Relaxed structures from a DFT study of a free-standing (110) film of 8 cation layers cut from polar orthorhombic (Pca21) ZrO2; polar axis c, with 1 HF taken up on each face per 37 Å² cell

They can include metastable forms, forms that only their symmetry keeps from distorting, and reference structures, such as a clean host or a free molecule. Many lattices were held, and may come from another functional. Learned potentials proposed many of the starting structures, and made any amorphous part.

A film (2 F, 2 H, 32 O and 16 Zr atoms), relaxed in r2SCAN+rVV10:
52
Lattice="5.0847 0 0 0 7.3097 0 0 0 30.2" pbc="T T F"
F 1.756 2.975 7.008
H 3.013 1.421 7.739
O 3.005 0.766 8.45
O 0.026 5.352 8.541
Zr 1.259 3.676 8.768
O 2.47 5.391 8.809
Zr 1.223 7.012 9.025
O 0.431 1.692 9.163
O 3.005 3.202 9.819
Zr 3.805 5.209 10.311
Zr 3.841 1.488 10.435
O 0.412 3.984 10.72
O 5.064 6.89 10.685
O 2.516 7.131 10.707
O 5.077 1.73 12.146
O 3.027 4.696 12.161
O 2.538 1.912 12.31
Zr 1.262 0.043 12.449
Zr 1.251 3.573 12.535
O 0.526 5.54 13.034
O 3.086 7.049 13.513
Zr 3.793 1.715 14.006
Zr 3.789 5.238 14.122
O 5.069 3.386 14.249
O 0.544 0.627 14.365
O 2.527 3.54 14.402
O 3.087 1.156 15.836
O 5.07 5.552 15.799
O 2.527 5.707 15.95
Zr 1.247 3.854 16.078
Zr 1.252 0.068 16.194
O 0.543 2.043 16.685
O 3.07 3.553 17.164
Zr 3.794 5.521 17.663
Zr 3.806 1.741 17.752
O 5.082 7.18 17.888
O 0.485 4.396 18.039
O 2.536 0.053 18.054
O 5.06 1.961 19.493
O 2.524 2.202 19.515
O 2.957 5.107 19.48
Zr 1.301 0.294 19.765
Zr 1.266 3.883 19.887
O 0.464 5.89 20.378
O 2.979 0.091 21.034
Zr 3.769 2.081 21.176
O 5.017 3.701 21.39
Zr 3.805 5.415 21.433
O 0.468 1.018 21.75
O 2.573 3.742 21.66
H 0.479 0.364 22.462
F 4.307 6.114 23.192

A film (2 F, 2 H, 32 O and 16 Zr atoms), relaxed in r2SCAN+rVV10:
52
Lattice="5.0847 0 0 0 7.3097 0 0 0 30.3" pbc="T T F"
H 2.059 1.278 6.979
F 1.526 3.13 7.031
O 2.097 0.455 7.483
O 4.99 5.291 8.675
Zr 1.144 3.611 8.868
O 2.347 5.333 9.024
Zr 1.133 6.985 8.972
O 0.225 1.663 9.193
O 2.811 3.082 9.951
Zr 3.762 5.238 10.414
O 2.487 0.047 10.628
Zr 3.929 1.59 10.684
O 5.016 6.886 10.822
O 0.193 3.817 10.861
O 2.907 4.795 12.248
O 0.062 1.69 12.334
Zr 1.311 0 12.506
O 2.587 1.936 12.511
Zr 1.25 3.571 12.643
O 0.483 5.526 13.114
O 3.088 7.043 13.624
Zr 3.823 1.693 14.176
Zr 3.795 5.244 14.245
O 5.077 3.384 14.355
O 0.546 0.559 14.482
O 2.536 3.57 14.526
O 5.062 5.528 15.927
O 3.063 1.15 15.972
O 2.525 5.708 16.087
Zr 1.25 3.845 16.197
Zr 1.239 0.054 16.316
O 0.51 2.036 16.782
O 3.052 3.541 17.302
Zr 3.786 5.509 17.798
Zr 3.797 1.73 17.89
O 5.07 7.172 18.012
O 2.527 0.047 18.194
O 0.474 4.38 18.169
O 5.054 1.948 19.625
O 2.946 5.1 19.613
O 2.517 2.194 19.653
Zr 1.295 0.283 19.9
Zr 1.257 3.875 20.016
O 0.451 5.881 20.505
O 2.968 0.081 21.173
Zr 3.76 2.072 21.312
O 5.008 3.692 21.519
Zr 3.796 5.406 21.566
O 2.565 3.734 21.797
O 0.457 1.008 21.887
H 0.461 0.35 22.595
F 4.316 6.107 23.321
